Relaxed structures: ScZnGe

In ScZnGe, one Ge atom in 12 was replaced by As or Sb. All runs used one cell of 36 atoms, in which the atoms and the lattice relaxed.

ScZnGe (P63/mmc), relaxed in r2SCAN:
{"group": "P6_3/mmc", "cell": {"a": 4.101, "c": 14.579}, "sites": [["Ge", "4f", "1/3", "2/3", 0.1108], ["Sc", "2a", 0, 0, 0], ["Sc", "2b", 0, 0, 0.25], ["Zn", "4f", "1/3", "2/3", 0.6529]]}

ScZnGe (P63/mmc), relaxed in PBEsol:
{"group": "P6_3/mmc", "cell": {"a": 4.107, "c": 14.06}, "sites": [["Ge", "4f", "1/3", "2/3", 0.1108], ["Sc", "2a", 0, 0, 0], ["Sc", "2b", 0, 0, 0.25], ["Zn", "4f", "1/3", "2/3", 0.6514]]}

ScZnGe (P63/mmc), relaxed in r2SCAN+SOC:
{"group": "P6_3/mmc", "cell": {"a": 4.101, "c": 14.573}, "sites": [["Ge", "4f", "1/3", "2/3", 0.6109], ["Sc", "2a", 0, 0, 0], ["Sc", "2b", 0, 0, 0.25], ["Zn", "4f", "1/3", "2/3", 0.153]]}

ScZnGe (P63/mmc), relaxed in HSE06:
{"group": "P6_3/mmc", "cell": {"a": 4.129, "c": 14.509}, "sites": [["Ge", "4f", "1/3", "2/3", 0.6104], ["Sc", "2a", 0, 0, 0], ["Sc", "2b", 0, 0, 0.25], ["Zn", "4f", "1/3", "2/3", 0.1521]]}

ScZnGe (P63/mmc), relaxed in HISS:
{"group": "P6_3/mmc", "cell": {"a": 4.1, "c": 14.584}, "sites": [["Ge", "4f", "1/3", "2/3", 0.111], ["Sc", "2a", 0, 0, 0], ["Sc", "2b", 0, 0, 0.25], ["Zn", "4f", "1/3", "2/3", 0.652]]}

As substituting for Ge in ScZnGe (P63/mmc), 1 in 12, relaxed in r2SCAN:
{"group": "P31m", "cell": {"a": 7.094, "c": 14.635}, "sites": [["As", "1a", 0, 0, 0.3869], ["Ge", "1a", 0, 0, 0.1115], ["Ge", "2b", "1/3", "2/3", 0.1108], ["Ge", "2b", "1/3", "2/3", 0.3909], ["Ge", "3c", 0, 0.6667, 0.8892], ["Ge", "3c", 0, 0.6678, 0.6116], ["Sc", "3c", 0, 0.3313, 0.2486], ["Sc", "3c", 0, 0.3335, 0.9994], ["Sc", "3c", 0, 0.3337, 0.7507], ["Sc", "3c", 0, 0.3361, 0.5019], ["Zn", "1a", 0, 0, 0.6543], ["Zn", "1a", 0, 0, 0.8475], ["Zn", "2b", "1/3", "2/3", 0.6533], ["Zn", "2b", "1/3", "2/3", 0.8474], ["Zn", "3c", 0, 0.6612, 0.3455], ["Zn", "3c", 0, 0.6661, 0.1515]]}

As substituting for Ge in ScZnGe (P63/mmc), 1 in 12, relaxed in PBEsol:
{"group": "P31m", "cell": {"a": 7.104, "c": 14.126}, "sites": [["As", "1a", 0, 0, 0.3861], ["Ge", "1a", 0, 0, 0.1108], ["Ge", "2b", "1/3", "2/3", 0.1107], ["Ge", "2b", "1/3", "2/3", 0.3913], ["Ge", "3c", 0, 0.6667, 0.8893], ["Ge", "3c", 0, 0.6677, 0.6117], ["Sc", "3c", 0, 0.3305, 0.2491], ["Sc", "3c", 0, 0.3335, 0.9996], ["Sc", "3c", 0, 0.3336, 0.5012], ["Sc", "3c", 0, 0.3343, 0.7506], ["Zn", "1a", 0, 0, 0.6534], ["Zn", "1a", 0, 0, 0.8488], ["Zn", "2b", "1/3", "2/3", 0.6514], ["Zn", "2b", "1/3", "2/3", 0.8489], ["Zn", "3c", 0, 0.6609, 0.3473], ["Zn", "3c", 0, 0.666, 0.15]]}

As substituting for Ge in ScZnGe (P63/mmc), 1 in 12, relaxed in HSE06:
{"group": "P31m", "cell": {"a": 7.142, "c": 14.564}, "sites": [["As", "1a", 0, 0, 0.6132], ["Ge", "1a", 0, 0, 0.8888], ["Ge", "2b", "1/3", "2/3", 0.6085], ["Ge", "2b", "1/3", "2/3", 0.8896], ["Ge", "3c", 0, 0.332, 0.3888], ["Ge", "3c", 0, 0.3333, 0.1103], ["Sc", "3c", 0, 0.6645, 0.4983], ["Sc", "3c", 0, 0.6663, 0.2492], ["Sc", "3c", 0, 0.6666, 0.0006], ["Sc", "3c", 0, 0.6691, 0.7515], ["Zn", "1a", 0, 0, 0.1518], ["Zn", "1a", 0, 0, 0.3463], ["Zn", "2b", "1/3", "2/3", 0.152], ["Zn", "2b", "1/3", "2/3", 0.3475], ["Zn", "3c", 0, 0.3341, 0.8493], ["Zn", "3c", 0, 0.3389, 0.6535]]}

Sb substituting for Ge in ScZnGe (P63/mmc), 1 in 12, relaxed in r2SCAN:
{"group": "P31m", "cell": {"a": 7.132, "c": 14.692}, "sites": [["Ge", "1a", 0, 0, 0.8885], ["Ge", "2b", "1/3", "2/3", 0.6086], ["Ge", "2b", "1/3", "2/3", 0.8914], ["Ge", "3c", 0, 0.331, 0.3859], ["Ge", "3c", 0, 0.3334, 0.1105], ["Sb", "1a", 0, 0, 0.6104], ["Sc", "3c", 0, 0.6516, 0.4944], ["Sc", "3c", 0, 0.6669, 0.0016], ["Sc", "3c", 0, 0.6671, 0.2477], ["Sc", "3c", 0, 0.6724, 0.7544], ["Zn", "1a", 0, 0, 0.1515], ["Zn", "1a", 0, 0, 0.3434], ["Zn", "2b", "1/3", "2/3", 0.1523], ["Zn", "2b", "1/3", "2/3", 0.3437], ["Zn", "3c", 0, 0.3363, 0.8508], ["Zn", "3c", 0, 0.3508, 0.6594]]}

Sb substituting for Ge in ScZnGe (P63/mmc), 1 in 12, relaxed in PBEsol:
{"group": "P31m", "cell": {"a": 7.141, "c": 14.177}, "sites": [["Ge", "1a", 0, 0, 0.8894], ["Ge", "2b", "1/3", "2/3", 0.6085], ["Ge", "2b", "1/3", "2/3", 0.8916], ["Ge", "3c", 0, 0.3308, 0.3857], ["Ge", "3c", 0, 0.3335, 0.1104], ["Sb", "1a", 0, 0, 0.6099], ["Sc", "3c", 0, 0.6529, 0.4949], ["Sc", "3c", 0, 0.6668, 0.2477], ["Sc", "3c", 0, 0.667, 0.0014], ["Sc", "3c", 0, 0.6719, 0.754], ["Zn", "1a", 0, 0, 0.1498], ["Zn", "1a", 0, 0, 0.3442], ["Zn", "2b", "1/3", "2/3", 0.1507], ["Zn", "2b", "1/3", "2/3", 0.3453], ["Zn", "3c", 0, 0.3358, 0.8527], ["Zn", "3c", 0, 0.3498, 0.6581]]}

Sb substituting for Ge in ScZnGe (P63/mmc), 1 in 12, relaxed in r2SCAN+SOC:
{"group": "P31m", "cell": {"a": 7.132, "c": 14.688}, "sites": [["Ge", "1a", 0, 0, 0.1114], ["Ge", "2b", "1/3", "2/3", 0.1086], ["Ge", "2b", "1/3", "2/3", 0.3914], ["Ge", "3c", 0, 0.6666, 0.8895], ["Ge", "3c", 0, 0.6691, 0.6141], ["Sb", "1a", 0, 0, 0.3896], ["Sc", "3c", 0, 0.3276, 0.2456], ["Sc", "3c", 0, 0.3329, 0.7523], ["Sc", "3c", 0, 0.3331, 0.9984], ["Sc", "3c", 0, 0.3484, 0.5056], ["Zn", "1a", 0, 0, 0.6566], ["Zn", "1a", 0, 0, 0.8485], ["Zn", "2b", "1/3", "2/3", 0.6562], ["Zn", "2b", "1/3", "2/3", 0.8477], ["Zn", "3c", 0, 0.6492, 0.3406], ["Zn", "3c", 0, 0.6637, 0.1492]]}

Sb substituting for Ge in ScZnGe (P63/mmc), 1 in 12, relaxed in HSE06:
{"group": "P31m", "cell": {"a": 7.179, "c": 14.617}, "sites": [["Ge", "1a", 0, 0, 0.8888], ["Ge", "2b", "1/3", "2/3", 0.6081], ["Ge", "2b", "1/3", "2/3", 0.8917], ["Ge", "3c", 0, 0.331, 0.3865], ["Ge", "3c", 0, 0.3333, 0.11], ["Sb", "1a", 0, 0, 0.6103], ["Sc", "3c", 0, 0.6521, 0.4947], ["Sc", "3c", 0, 0.6669, 0.0016], ["Sc", "3c", 0, 0.6672, 0.2477], ["Sc", "3c", 0, 0.6723, 0.7543], ["Zn", "1a", 0, 0, 0.1509], ["Zn", "1a", 0, 0, 0.3444], ["Zn", "2b", "1/3", "2/3", 0.1516], ["Zn", "2b", "1/3", "2/3", 0.3445], ["Zn", "3c", 0, 0.3361, 0.8516], ["Zn", "3c", 0, 0.3502, 0.6583]]}

Sb substituting for Ge in ScZnGe (P63/mmc), 1 in 12, relaxed in HISS:
{"group": "P31m", "cell": {"a": 7.134, "c": 14.666}, "sites": [["Ge", "1a", 0, 0, 0.8882], ["Ge", "2b", "1/3", "2/3", 0.6088], ["Ge", "2b", "1/3", "2/3", 0.891], ["Ge", "3c", 0, 0.3311, 0.3861], ["Ge", "3c", 0, 0.3333, 0.1105], ["Sb", "1a", 0, 0, 0.6106], ["Sc", "3c", 0, 0.6515, 0.4948], ["Sc", "3c", 0, 0.6668, 0.0015], ["Sc", "3c", 0, 0.6673, 0.2477], ["Sc", "3c", 0, 0.6719, 0.7544], ["Zn", "1a", 0, 0, 0.1508], ["Zn", "1a", 0, 0, 0.3447], ["Zn", "2b", "1/3", "2/3", 0.1516], ["Zn", "2b", "1/3", "2/3", 0.3445], ["Zn", "3c", 0, 0.336, 0.8516], ["Zn", "3c", 0, 0.35, 0.6582]]}
